Relaxed structures: Fm-3m RbCl(100) on I4/mmm Na2HgO2(001)

5 cells of RbCl(100) on 10 of Na2HgO2(001), with [031] along [3-10]; the film is strained by +2.2% and +2.2% in the plane and −0.3% along its normal. The learned potential PET-MAD placed the film on the substrate, for up to three pairs of terminations. DFT then relaxed up to 6 Å on each side of the interface, with the rest of the substrate held and the rest of the film rigid, and the same atoms of each slab alone.

The interface (30 Cl, 30 Hg, 60 Na, 60 O and 30 Rb atoms), relaxed in r2SCAN+rVV10:
210
Lattice="3.349 10.047 0 -10.047 3.349 0 0 0 50.4" pbc="T T F"
Na -5.016 1.675 6.73
Na -1.667 1.674 6.73
Na -8.365 5.024 6.73
Na -5.016 5.024 6.73
Na -1.667 5.023 6.73
Na -8.365 8.373 6.73
Na -5.016 8.373 6.73
Na -1.667 8.372 6.73
Na 1.682 8.373 6.73
Na -5.016 11.722 6.73
O -10.037 3.348 7.05
O -6.688 3.348 7.05
O -3.339 3.348 7.05
O 0.01 3.348 7.05
O -6.688 6.697 7.05
O -3.339 6.697 7.05
O 0.01 6.697 7.05
O -6.688 10.046 7.05
O -3.339 10.046 7.05
O 0.01 10.046 7.05
Hg -10.041 3.351 9.042
Hg -6.691 3.351 9.042
Hg -3.342 3.351 9.042
Hg 0.007 3.351 9.042
Hg -6.691 6.7 9.042
Hg -3.342 6.7 9.042
Hg 0.006 6.7 9.042
Hg -6.692 10.049 9.042
Hg -3.343 10.049 9.042
Hg 0.006 10.049 9.042
O -6.7 3.348 11.024
O -3.352 3.348 11.024
O -0.003 3.348 11.024
O -6.7 6.697 11.024
O -3.352 6.697 11.024
O -0.003 6.697 11.024
O -6.701 10.046 11.024
O -3.352 10.046 11.024
O -0.003 10.046 11.024
O 3.346 10.046 11.024
Na -5.024 1.675 11.386
Na -1.675 1.674 11.386
Na -8.373 5.024 11.386
Na -5.024 5.023 11.386
Na -1.675 5.023 11.386
Na 1.675 5.023 11.386
Na -5.024 8.372 11.386
Na -1.675 8.373 11.386
Na 1.674 8.372 11.386
Na -5.024 11.721 11.386
Na 0 0 13.311
Na -6.698 3.349 13.311
Na -3.349 3.349 13.311
Na 0 3.349 13.311
Na -6.698 6.698 13.311
Na -3.349 6.698 13.311
Na 0 6.698 13.311
Na -6.698 10.047 13.311
Na -3.349 10.047 13.311
Na 0 10.047 13.311
O -5.024 1.674 13.682
O -1.675 1.674 13.682
O -8.373 5.024 13.682
O -5.024 5.023 13.682
O -1.675 5.023 13.682
O 1.674 5.023 13.682
O -5.024 8.372 13.682
O -1.675 8.373 13.682
O 1.674 8.372 13.682
O -5.024 11.721 13.682
Hg -5.024 1.675 15.677
Hg -1.675 1.674 15.677
Hg -8.373 5.024 15.677
Hg -5.024 5.023 15.677
Hg -1.675 5.023 15.677
Hg 1.675 5.023 15.677
Hg -5.024 8.372 15.677
Hg -1.675 8.373 15.677
Hg 1.674 8.372 15.677
Hg -5.024 11.721 15.677
O -5.024 1.675 17.672
O -1.675 1.674 17.672
O -8.373 5.024 17.672
O -5.024 5.023 17.672
O -1.675 5.023 17.672
O 1.675 5.023 17.672
O -5.024 8.372 17.672
O -1.675 8.373 17.672
O 1.674 8.372 17.672
O -5.024 11.721 17.672
Na 0 0 18.042
Na -6.698 3.349 18.042
Na -3.349 3.349 18.042
Na 0 3.349 18.042
Na -6.698 6.698 18.042
Na -3.349 6.698 18.042
Na 0 6.698 18.042
Na -6.698 10.047 18.042
Na -3.349 10.047 18.042
Na 0 10.047 18.042
Na 1.661 8.376 19.948
Na -5.014 11.721 19.929
Na -5.01 1.678 19.982
Na -1.68 1.696 19.993
Na -8.363 5.037 19.967
Na -5.005 5.025 20.024
Na 1.66 5.016 19.981
Na -5.017 8.354 19.971
Na -1.674 8.36 19.999
Na -1.681 5.024 20.061
O -0.003 0.007 20.242
O -6.698 10.04 20.231
O -6.69 3.354 20.32
O -3.341 10.043 20.291
O 0 10.051 20.33
O -0.001 3.348 20.438
O -6.693 6.7 20.353
O 0 6.697 20.423
O -3.349 3.348 20.506
O -3.347 6.7 20.501
Hg -10.007 3.374 22.201
Hg -6.732 10.062 22.189
Hg -6.662 3.301 22.292
Hg -6.706 6.691 22.332
Hg -3.375 10.007 22.261
Hg 0.016 10.066 22.306
Hg 0.033 3.368 22.425
Hg -0.013 6.744 22.408
Hg -3.326 3.328 22.499
Hg -3.379 6.696 22.493
O -9.957 3.357 24.169
O -3.427 10.004 24.234
O -6.747 10.108 24.154
O -6.679 3.241 24.27
O -6.728 6.687 24.313
O 0.042 10.063 24.284
Na -5.053 11.678 24.337
O 0.084 3.369 24.416
O 0.01 6.798 24.399
O -3.315 3.295 24.494
O -3.411 6.712 24.489
Na 1.763 8.473 24.474
Na -8.299 4.934 24.57
Na -1.53 1.593 24.731
Na -8.318 8.482 24.658
Na -5.181 8.455 24.653
Na -1.713 8.472 24.727
Na -1.721 11.587 24.687
Na -5.108 4.951 24.783
Na -1.626 5.057 24.829
Rb -3.322 2.659 27.339
Rb -8.736 6.583 27.318
Rb -3.911 7.176 27.338
Rb 0.647 7.853 27.335
Cl -6.639 9.185 27.313
Cl -1.947 9.948 27.33
Cl -0.703 0.564 27.362
Cl -6.019 4.604 27.431
Rb -4.622 11.971 27.383
Cl -1.29 5.23 27.536
Rb -0.654 0.56 30.604
Cl -3.33 2.57 30.611
Rb -5.993 4.592 30.641
Cl -8.678 6.575 30.592
Cl -3.967 7.26 30.607
Cl 0.712 7.911 30.587
Rb -6.658 9.241 30.583
Rb -1.961 9.931 30.599
Cl -4.655 11.941 30.585
Rb -1.303 5.233 30.69
Cl -0.632 0.553 33.872
Rb -3.312 2.563 33.872
Cl -5.991 4.572 33.872
Cl -1.302 5.242 33.872
Rb -8.67 6.582 33.872
Rb -3.981 7.251 33.872
Rb 0.707 7.921 33.872
Cl -6.661 9.261 33.872
Cl -1.972 9.931 33.872
Rb -4.651 11.94 33.872
Rb -0.632 0.553 37.139
Cl -3.312 2.563 37.139
Rb -5.991 4.572 37.139
Rb -1.302 5.242 37.139
Cl -8.67 6.582 37.139
Cl -3.981 7.251 37.139
Cl 0.707 7.921 37.139
Rb -6.661 9.261 37.139
Rb -1.972 9.931 37.139
Cl -4.651 11.94 37.139
Cl -0.639 0.552 40.416
Rb -3.3 2.571 40.411
Cl -5.997 4.571 40.416
Cl -1.309 5.24 40.416
Rb -8.659 6.59 40.411
Rb -3.97 7.259 40.411
Rb 0.719 7.929 40.411
Cl -6.667 9.259 40.416
Cl -1.978 9.929 40.416
Rb -4.64 11.948 40.411
Rb -0.633 0.552 43.66
Cl -3.314 2.56 43.664
Rb -5.992 4.571 43.66
Rb -1.303 5.241 43.66
Cl -8.672 6.578 43.664
Cl -3.984 7.248 43.664
Cl 0.705 7.918 43.664
Rb -6.661 9.26 43.66
Rb -1.973 9.93 43.66
Cl -4.653 11.937 43.664

The strained slab of Fm-3m RbCl(100) alone (30 Cl and 30 Rb atoms), relaxed in r2SCAN+rVV10:
60
Lattice="3.349 10.047 0 -10.047 3.349 0 0 0 30.24" pbc="T T F"
Cl -0.633 0.553 6.96
Rb -3.316 2.552 6.977
Cl -5.994 4.57 6.961
Cl -1.306 5.241 6.96
Rb -8.678 6.581 6.971
Rb -3.986 7.253 6.969
Rb 0.711 7.915 6.97
Cl -6.657 9.262 6.966
Cl -1.976 9.929 6.962
Rb -4.643 11.942 6.971
Rb -0.625 0.559 10.207
Cl -3.304 2.567 10.203
Rb -5.978 4.575 10.21
Rb -1.29 5.242 10.209
Cl -8.658 6.581 10.197
Cl -3.971 7.252 10.201
Cl 0.722 7.923 10.205
Rb -6.651 9.267 10.208
Rb -1.966 9.93 10.212
Cl -4.643 11.942 10.206
Cl -0.628 0.554 13.488
Rb -3.307 2.564 13.488
Cl -5.986 4.573 13.488
Cl -1.298 5.243 13.488
Rb -8.666 6.583 13.488
Rb -3.977 7.253 13.488
Rb 0.712 7.922 13.488
Cl -6.656 9.262 13.488
Cl -1.968 9.932 13.488
Rb -4.647 11.941 13.488
Rb -0.628 0.554 16.754
Cl -3.307 2.564 16.754
Rb -5.986 4.573 16.754
Rb -1.298 5.243 16.754
Cl -8.666 6.583 16.754
Cl -3.977 7.253 16.754
Cl 0.712 7.922 16.754
Rb -6.656 9.262 16.754
Rb -1.968 9.932 16.754
Cl -4.647 11.941 16.754
Cl -0.634 0.553 20.032
Rb -3.296 2.572 20.027
Cl -5.993 4.572 20.032
Cl -1.304 5.242 20.032
Rb -8.654 6.591 20.027
Rb -3.966 7.261 20.027
Rb 0.723 7.93 20.027
Cl -6.663 9.26 20.032
Cl -1.974 9.93 20.032
Rb -4.635 11.949 20.027
Rb -0.629 0.553 23.276
Cl -3.309 2.561 23.28
Rb -5.987 4.572 23.276
Rb -1.298 5.242 23.276
Cl -8.668 6.58 23.28
Cl -3.979 7.249 23.28
Cl 0.709 7.919 23.28
Rb -6.657 9.261 23.276
Rb -1.968 9.931 23.276
Cl -4.649 11.938 23.28
